Relaxed crystal structures

Cs4Pt3Hg10 (I4/mmm), relaxed in r2SCAN:
{"group": "I4/mmm", "cell": {"a": 5.37, "c": 40.543}, "sites": [["Cs", "4e", 0, 0, 0.2974], ["Cs", "4e", 0, 0, 0.4325], ["Pt", "2a", 0, 0, 0], ["Pt", "4e", 0, 0, 0.1324], ["Hg", "4c", 0, 0.5, 0], ["Hg", "4e", 0, 0, 0.0661], ["Hg", "4e", 0, 0, 0.1995], ["Hg", "8g", 0, 0.5, 0.1343]]}

Ba10Sb4O3 (I4/mmm), relaxed in r2SCAN:
{"group": "I4/mmm", "cell": {"a": 5.362, "c": 39.765}, "sites": [["Ba", "4c", 0, 0.5, 0], ["Ba", "4e", 0, 0, 0.0683], ["Ba", "4e", 0, 0, 0.2139], ["Ba", "8g", 0, 0.5, 0.1375], ["Sb", "4e", 0, 0, 0.302], ["Sb", "4e", 0, 0, 0.4321], ["O", "2a", 0, 0, 0], ["O", "4e", 0, 0, 0.1373]]}

Sc10Tl4O3 (I4/mmm), relaxed in r2SCAN:
{"group": "I4/mmm", "cell": {"a": 4.394, "c": 32.873}, "sites": [["Sc", "4c", 0, 0.5, 0], ["Sc", "4e", 0, 0, 0.0677], ["Sc", "4e", 0, 0, 0.2091], ["Sc", "8g", 0, 0.5, 0.1364], ["Tl", "4e", 0, 0, 0.2995], ["Tl", "4e", 0, 0, 0.4321], ["O", "2a", 0, 0, 0], ["O", "4e", 0, 0, 0.1363]]}

Sc10Al4O3 (I4/mmm), relaxed in r2SCAN:
{"group": "I4/mmm", "cell": {"a": 4.326, "c": 32.424}, "sites": [["Sc", "4c", 0, 0.5, 0], ["Sc", "4e", 0, 0, 0.0676], ["Sc", "4e", 0, 0, 0.2089], ["Sc", "8g", 0, 0.5, 0.1363], ["Al", "4e", 0, 0, 0.3012], ["Al", "4e", 0, 0, 0.4324], ["O", "2a", 0, 0, 0], ["O", "4e", 0, 0, 0.1361]]}

CsPtHg3 (Pm-3m), relaxed in r2SCAN:
{"group": "Pm-3m", "cell": {"a": 5.368}, "sites": [["Cs", "1a", 0, 0, 0], ["Pt", "1b", 0.5, 0.5, 0.5], ["Hg", "3c", 0, 0.5, 0.5]]}
